Relaxed crystal structures

GdH9C6O9 (P21), relaxed in r2SCAN:
{"group": "P2_1", "cell": {"a": 8.151, "b": 7.956, "c": 8.536, "beta": 117.69}, "sites": [["Gd", "2a", 0.1584, -0.0012, 0.3164], ["H", "2a", 0.1311, 0.8412, 0.6165], ["H", "2a", 0.1256, 0.7043, 0.9684], ["H", "2a", 0.1448, 0.0194, 0.8133], ["H", "2a", 0.2806, 0.4919, 0.6166], ["H", "2a", 0.3399, 0.5482, 0.1726], ["H", "2a", 0.3537, 0.0995, 0.8304], ["H", "2a", 0.3498, 0.4212, 0.0076], ["H", "2a", 0.433, 0.6495, 0.7492], ["H", "2a", 0.4812, 0.8258, 0.3256], ["C", "2a", 0.1122, 0.2084, 0.6246], ["C", "2a", 0.1346, 0.3558, 0.0698], ["C", "2a", 0.2143, 0.0584, 0.7363], ["C", "2a", 0.2563, 0.4868, 0.0457], ["C", "2a", 0.4093, 0.6383, 0.4933], ["C", "2a", 0.4137, 0.5515, 0.6526], ["O", "2a", 0.0394, 0.8672, 0.0279], ["O", "2a", 0.0542, 0.2014, 0.4587], ["O", "2a", 0.0931, 0.3329, 0.7037], ["O", "2a", 0.1512, 0.6052, 0.9126], ["O", "2a", 0.2125, 0.2445, 0.1842], ["O", "2a", 0.2269, 0.9251, 0.633], ["O", "2a", 0.2645, 0.7176, 0.3949], ["O", "2a", 0.4374, 0.9352, 0.2689], ["O", "2a", 0.4501, 0.1294, 0.5326]]}

Gd2O2(CO3) (Pnma), relaxed in r2SCAN:
{"group": "Pbnm", "cell": {"a": 3.964, "b": 6.675, "c": 15.309}, "sites": [["Gd", "8d", -0.0101, 0.3315, 0.0938], ["O", "8d", -0.0123, 0.3307, 0.943], ["O", "8d", 0.9375, 0.0144, 0.1764], ["C", "4c", 0.0693, 0.9636, 0.25], ["O", "4c", 0.3367, 0.8593, 0.25]]}

Gd3O(CO3)3(OH) (P31c), relaxed in r2SCAN:
{"group": "P31c", "cell": {"a": 6.978, "c": 9.557}, "sites": [["Gd", "6c", 0.3258, 0.0331, 0], ["O", "2a", 0, 0, 0.9855], ["O", "2b", "1/3", "2/3", 0.5633], ["H", "2b", "1/3", "2/3", 0.6639], ["C", "6c", 0.3314, 0.3131, 0.2463], ["O", "6c", 0.3302, 0.1277, 0.2524], ["O", "6c", 0.316, 0.3883, 0.1265], ["O", "6c", 0.3545, 0.4204, 0.3594]]}

Gd6O(CO3)6(OH)4 (P3), relaxed in r2SCAN:
{"group": "P3", "cell": {"a": 6.974, "c": 9.621}, "sites": [["Gd", "3d", 0.3577, 0.0472, 0], ["Gd", "3d", 0.0002, 0.3455, 0.49], ["O", "1c", "2/3", "1/3", 0.0629], ["O", "1a", 0, 0, 0.9625], ["H", "1a", 0, 0, 0.8619], ["O", "1a", 0, 0, 0.4744], ["H", "1a", 0, 0, 0.3736], ["O", "1c", "2/3", "1/3", 0.4199], ["H", "1c", "2/3", "1/3", 0.3194], ["O", "1b", "1/3", "2/3", 0.554], ["H", "1b", "1/3", "2/3", 0.6538], ["C", "3d", 0.3093, 0.3099, 0.2358], ["O", "3d", 0.2966, 0.119, 0.2425], ["O", "3d", 0.3096, 0.3896, 0.1145], ["O", "3d", 0.3226, 0.4155, 0.3466], ["C", "3d", 0.3081, 0.3308, 0.739], ["O", "3d", 0.1181, 0.319, 0.7402], ["O", "3d", 0.396, 0.3208, 0.6245], ["O", "3d", 0.4108, 0.356, 0.8545]]}

Gd2O(CO3)2 (P321), relaxed in HSE06:
{"group": "P321", "cell": {"a": 6.961, "c": 9.572}, "sites": [["Gd", "3e", 0.3114, 0, 0], ["Gd", "3f", 0.3891, 0, 0.5], ["O", "1a", 0, 0, 0], ["O", "2d", "1/3", "2/3", 0.5414], ["C", "6g", 0.3226, 0.2957, 0.2417], ["O", "6g", 0.3571, 0.1334, 0.2299], ["O", "6g", 0.3339, 0.4073, 0.1304], ["O", "6g", 0.2784, 0.3446, 0.3603]]}

Gd2O2(CO3) (Pbcn), relaxed in r2SCAN:
{"group": "Pbcn", "cell": {"a": 7.801, "b": 7.479, "c": 6.647}, "sites": [["Gd", "8d", 0.1597, 0.1534, 0.055], ["O", "8d", 0.8707, 0.1226, 0.1035], ["C", "4c", 0, 0.5401, 0.25], ["O", "4c", 0, 0.7122, 0.25], ["O", "8d", 0.1185, 0.4556, 0.1588]]}

Gd3H2C3O11 (P3), relaxed in HSE06:
{"group": "P3", "cell": {"a": 6.945, "c": 9.641}, "sites": [["Gd", "3d", 0.3311, 0.0417, 0], ["Gd", "3d", 0.0018, 0.3456, 0.4977], ["O", "1a", 0, 0, 0.9886], ["H", "1c", "2/3", "1/3", 0.0543], ["O", "1a", 0, 0, 0.4742], ["H", "1a", 0, 0, 0.3741], ["O", "1c", "2/3", "1/3", 0.4357], ["H", "1c", "2/3", "1/3", 0.3362], ["O", "1b", "1/3", "2/3", 0.5579], ["H", "1b", "1/3", "2/3", 0.6573], ["C", "3d", 0.324, 0.3138, 0.2407], ["O", "3d", 0.3177, 0.1256, 0.2478], ["O", "3d", 0.331, 0.3938, 0.1194], ["O", "3d", 0.3253, 0.4144, 0.3505], ["C", "3d", 0.3072, 0.3319, 0.7479], ["O", "3d", 0.1234, 0.3315, 0.7515], ["O", "3d", 0.3877, 0.3169, 0.632], ["O", "3d", 0.4129, 0.3538, 0.861]]}

Gd3O(CO3)3(OH) (R3), relaxed in HSE06:
{"group": "R3", "cell": {"a": 7.11, "c": 14.021}, "sites": [["Gd", "9b", 0.3254, 0.0498, 0], ["O", "3a", 0, 0, 0.9733], ["O", "3a", 0, 0, 0.7212], ["H", "3a", 0, 0, 0.7899], ["C", "9b", 0.2952, 0.2987, 0.165], ["O", "9b", 0.2996, 0.1219, 0.1739], ["O", "9b", 0.2914, 0.3664, 0.0806], ["O", "9b", 0.3007, 0.4071, 0.2381]]}

Gd3O(CO3)3(OH) (P31c), relaxed in HSE06:
{"group": "P31c", "cell": {"a": 7.032, "c": 9.539}, "sites": [["Gd", "6c", 0.3586, 0.052, 0], ["O", "2b", "1/3", "2/3", 0.5558], ["O", "2a", 0, 0, 0.9669], ["H", "2a", 0, 0, 0.8657], ["C", "6c", 0.3285, 0.3093, 0.2373], ["O", "6c", 0.3075, 0.1182, 0.2456], ["O", "6c", 0.3178, 0.3845, 0.1165], ["O", "6c", 0.3582, 0.421, 0.3483]]}

Gd3O(CO3)3(OH) (R32), relaxed in HSE06:
{"group": "R32", "cell": {"a": 6.96, "c": 28.685}, "sites": [["Gd", "18f", 0.9906, 0.3573, 0.0833], ["O", "6c", 0, 0, 0.7504], ["O", "6c", 0, 0, 0.3982], ["H", "6c", 0, 0, 0.3647], ["C", "9d", 0.6642, 0, 0], ["O", "9d", 0.4786, 0, 0], ["O", "18f", 0.9894, 0.7467, 0.0389], ["C", "9e", 0.623, 0, 0.5], ["O", "9e", 0.4396, 0, 0.5], ["O", "18f", 0.0556, 0.6868, 0.128]]}

Gd3O(CO3)3(OH) (C2), relaxed in r2SCAN:
{"group": "C2", "cell": {"a": 19.434, "b": 6.947, "c": 12.066, "beta": 101.85}, "sites": [["Gd", "4c", 0.1213, 0, 0.3758], ["Gd", "4c", 0.1244, 0.4555, 0.2163], ["Gd", "4c", 0.1236, 0.9727, 0.0284], ["Gd", "4c", 0.1249, 0.4561, 0.5366], ["Gd", "4c", 0.1249, 0.9311, 0.7082], ["Gd", "4c", 0.1277, 0.4841, 0.8977], ["H", "4c", 0.1934, 0.7915, 0.547], ["H", "4c", 0.2056, 0.2958, 0.0783], ["C", "2a", 0, 0.6735, 0], ["C", "2b", 0, 0.1944, 0.5], ["C", "4c", 0.0002, 0.6351, 0.291], ["C", "4c", 0.0019, 0.124, 0.8165], ["C", "4c", 0.246, 0.6393, 0.744], ["C", "4c", 0.2473, 0.1319, 0.9179], ["C", "4c", 0.2493, 0.1264, 0.5809], ["O", "2a", 0, 0.8568, 0], ["O", "2b", 0, 0.3802, 0.5], ["O", "4c", 0.0145, 0.0731, 0.7209], ["O", "4c", 0.0147, 0.4909, 0.7762], ["O", "4c", 0.0409, 0.6893, 0.6454], ["O", "4c", 0.0506, 0.1772, 0.8983], ["O", "4c", 0.058, 0.5829, 0.0348], ["O", "4c", 0.0589, 0.1068, 0.5244], ["O", "4c", 0.06, 0.7174, 0.2932], ["O", "4c", 0.0634, 0.122, 0.1739], ["O", "4c", 0.1215, 0.8004, 0.8743], ["O", "4c", 0.1234, 0.3168, 0.3772], ["O", "4c", 0.1427, 0.7901, 0.5368], ["O", "4c", 0.155, 0.2977, 0.0601], ["O", "4c", 0.1841, 0.5613, 0.7312], ["O", "4c", 0.1886, 0.1746, 0.8523], ["O", "4c", 0.1895, 0.1743, 0.6035], ["O", "4c", 0.1933, 0.6676, 0.3522], ["O", "4c", 0.1929, 0.6806, 0.1028], ["O", "4c", 0.1981, 0.0397, 0.2412], ["O", "4c", 0.2469, 0.0348, 0.0097], ["O", "4c", 0.2493, 0.0358, 0.4869], ["O", "4c", 0.249, 0.8254, 0.7417]]}
